Relaxed structures: CsBa2PCl2

In CsBa2PCl2, every Cs atom was replaced by K or Rb. Each began in the structure of CsBa2PCl2, and the atoms and the lattice relaxed within its symmetry.

RbBa2PCl2 (P-6m2), relaxed in PBE (GPAW):
{"group": "P-6m2", "cell": {"a": 4.54, "c": 12.303}, "sites": [["Ba", "2h", "1/3", "2/3", 0.1471], ["Cl", "2i", "2/3", "1/3", 0.3304], ["P", "1a", 0, 0, 0], ["Rb", "1d", "1/3", "2/3", 0.5]]}

RbBa2PCl2 (P-6m2), held on the lattice of CsBa2PCl2, relaxed in PBE (GPAW):
{"group": "P-6m2", "cell": {"a": 4.581, "c": 12.594}, "sites": [["Ba", "2h", "1/3", "2/3", 0.1447], ["Cl", "2i", "2/3", "1/3", 0.3291], ["P", "1a", 0, 0, 0], ["Rb", "1d", "1/3", "2/3", 0.5]]}
